Relaxed point defects in Mg2SiSe4 (Pnma)

Each is one defect in a periodic cell, named by the atoms that it adds and removes. Nearby atoms may have rearranged, and its site needn't be the most stable one. Unless it was free, the lattice is the bulk crystal's, which may come from another functional.

Li in place of one Mg atom (LiMg15Se32Si8, charge +1), relaxed in r2SCAN+rVV10:
56
Lattice="0 7.7856 -6.2366 0 7.7856 6.2366 13.3274 0 0" pbc="T T T"
Mg 13.317 7.83 -6.153
Se 5.761 5.865 -4.685
Se 2.247 7.549 -4.656
Se 8.934 7.624 -4.701
Se 12.406 5.861 -4.571
Se 5.542 9.745 -4.604
Si 1.201 5.782 -3.694
Li 3.458 9.435 -3.221
Mg 6.64 3.914 -3.128
Mg 10.215 5.846 -3.104
Mg 6.734 7.824 -3.127
Si 12.058 9.87 -2.664
Se 1.032 10.167 -2.216
Se 7.923 5.857 -1.664
Se 0.927 1.969 -1.569
Se 11.055 3.725 -1.644
Se 4.537 7.953 -1.571
Se 11.302 8.019 -1.573
Se 4.449 11.531 -1.562
Se 4.393 3.72 -1.512
Se 7.623 9.769 -1.515
Se 11.071 11.581 -1.54
Se 1.282 5.816 -1.388
Se 1.193 13.729 -1.364
Si 5.511 1.93 -0.586
Si 5.511 9.774 -0.593
Mg 3.778 5.951 -0.218
Mg 13.162 3.889 -0.055
Mg 9.64 1.958 -0.037
Mg 9.776 9.741 0.042
Mg 13.284 11.804 0.016
Mg 3.627 13.571 -0.004
Mg 13.291 7.614 0.154
Si 7.852 5.858 0.585
Si 7.842 13.621 0.596
Se 11.921 1.953 1.355
Se 12.21 9.714 1.392
Se 8.908 4.078 1.547
Se 5.746 5.833 1.516
Se 2.212 11.756 1.549
Se 2.275 7.367 1.578
Se 8.88 7.667 1.553
Se 8.897 11.832 1.558
Se 12.303 5.776 1.658
Se 5.41 9.738 1.663
Se 1.81 3.646 2.115
Si 1.024 5.807 2.665
Mg 6.668 3.898 3.123
Mg 6.62 7.799 3.092
Mg 3.109 9.715 3.111
Mg 10.118 5.902 3.197
Si 12.187 9.73 3.682
Se 7.84 5.868 4.581
Se 7.567 9.746 4.64
Se 4.42 7.94 4.688
Se 11.108 7.963 4.65

Li in place of one Mg atom (LiMg15Se32Si8, charge +2, atomic moments summing to 0.6 μB), relaxed in r2SCAN+rVV10:
56
Lattice="0 7.7856 -6.2366 0 7.7856 6.2366 13.3274 0 0" pbc="T T T"
Mg 13.295 7.835 -6.158
Se 5.759 5.867 -4.7
Se 2.235 7.546 -4.656
Se 8.943 7.619 -4.707
Se 12.405 5.857 -4.566
Se 5.555 9.729 -4.61
Si 1.197 5.772 -3.678
Li 3.453 9.429 -3.239
Mg 6.631 3.918 -3.12
Mg 10.22 5.855 -3.091
Mg 6.754 7.817 -3.139
Si 12.052 9.873 -2.662
Se 1.033 10.168 -2.21
Se 7.912 5.858 -1.671
Se 0.923 1.974 -1.565
Se 11.049 3.73 -1.649
Se 4.556 7.956 -1.573
Se 11.292 8.024 -1.572
Se 4.482 11.538 -1.551
Se 4.384 3.712 -1.512
Se 7.627 9.772 -1.498
Se 11.072 11.591 -1.538
Se 1.284 5.822 -1.38
Se 1.189 13.738 -1.356
Si 5.509 1.925 -0.601
Si 5.522 9.764 -0.57
Mg 3.761 5.946 -0.213
Mg 13.159 3.898 -0.059
Mg 9.651 1.957 -0.047
Mg 13.287 11.8 0.023
Mg 3.61 13.585 -0.003
Mg 9.801 9.734 0.056
Mg 13.288 7.62 0.153
Si 7.848 5.856 0.578
Si 7.846 13.625 0.586
Se 11.928 1.966 1.357
Se 12.216 9.718 1.392
Se 8.898 4.068 1.538
Se 5.742 5.825 1.511
Se 8.881 7.658 1.548
Se 8.882 11.825 1.549
Se 2.275 7.375 1.578
Se 2.215 11.759 1.553
Se 12.304 5.78 1.663
Se 5.408 9.732 1.673
Se 1.815 3.65 2.128
Si 1.026 5.816 2.67
Mg 6.678 3.899 3.109
Mg 6.627 7.795 3.088
Mg 3.092 9.702 3.11
Mg 10.125 5.9 3.198
Si 12.186 9.735 3.679
Se 7.835 5.871 4.574
Se 11.105 7.966 4.65
Se 7.569 9.743 4.638
Se 4.418 7.932 4.682
